Relaxed surfaces of InSbSi2Te6 (P312)

Miller indices refer to the conventional cell with roughly a = 7.1 Å, c = 7.2 Å. A slab's termination, or an adsorbate's site, needn't be the most stable one. Unless it was free, the lattice is the bulk crystal's, which may come from another functional.

A (0001) slab (2 In, 2 Sb, 4 Si and 12 Te atoms), relaxed in r2SCAN+rVV10:
20
Lattice="7.115 0 0 -3.5575 6.1618 0 0 0 25.4794" pbc="T T F"
Te 1.144 2.094 7.164
Te -2.317 4.124 7.164
Te 1.172 6.106 7.164
Si 0 0 7.953
Sb 3.558 2.054 9.096
In 0 4.108 9.092
Si 0 0 10.263
Te -1.151 2.099 11.035
Te 2.315 4.115 11.035
Te -1.164 6.109 11.035
Te 1.151 2.099 14.444
Te -2.315 4.115 14.444
Te 1.164 6.109 14.444
Si 0 0 15.217
Sb 3.558 2.054 16.384
In 0 4.108 16.387
Si 0 0 17.526
Te -1.144 2.094 18.315
Te 2.317 4.124 18.315
Te -1.172 6.106 18.315

A (10-13) slab (5 In, 5 Sb, 10 Si and 30 Te atoms), relaxed in r2SCAN+rVV10 with the first 22 atoms held:
50
Lattice="7.115 0 0 3.5575 19.8618 0 0 0 28.476" pbc="T T F"
Te 8.265 6.558 11.678
Te 5.874 15.591 12.29
Te 4.724 4.557 12.464
In 7.115 9.138 12.745
Te 9.523 13.71 13.03
Si 3.558 11.472 13.069
Te 1.241 2.704 13.192
Si 7.115 4.892 13.172
Sb 3.558 7.226 13.496
Te 5.948 11.709 13.816
Te 4.707 0.823 13.932
Te 2.317 9.856 14.544
Te 4.724 18.684 14.718
In 3.558 3.403 14.999
Si 7.115 5.738 15.323
Te 5.965 7.975 15.284
Te 8.356 16.831 15.446
Si 7.115 19.019 15.426
Sb 7.115 1.492 15.75
Te 2.391 5.975 16.07
Te 4.707 14.95 16.186
Te 5.874 4.121 16.798
Te 8.29 18.082 7.233
Te 4.669 16.265 8.06
Te 8.284 14.238 8.722
Si 7.148 16.501 8.7
Sb 3.515 18.668 9.105
Te 4.706 12.295 9.413
Te 8.282 10.291 10.207
In 3.544 14.803 10.508
Te 4.798 8.454 10.935
Si 3.546 10.632 10.917
Si 7.048 17.315 10.852
Te 5.928 19.482 10.899
Sb 7.1 12.978 11.249
Te 9.531 17.509 11.482
Te 8.419 12.956 16.802
In 3.583 17.517 17.258
Te 2.42 2.239 17.544
Si 3.576 0.014 17.568
Si 3.665 13.201 17.682
Te 4.923 11.034 17.907
Sb 7.11 15.683 17.963
Te 5.961 0.231 18.32
Te 5.912 18.239 19.039
In 7.073 12.317 19.259
Si 3.387 14.033 19.819
Te 9.492 16.349 19.756
Te 5.737 14.439 20.655
Te 9.226 12.295 21.107
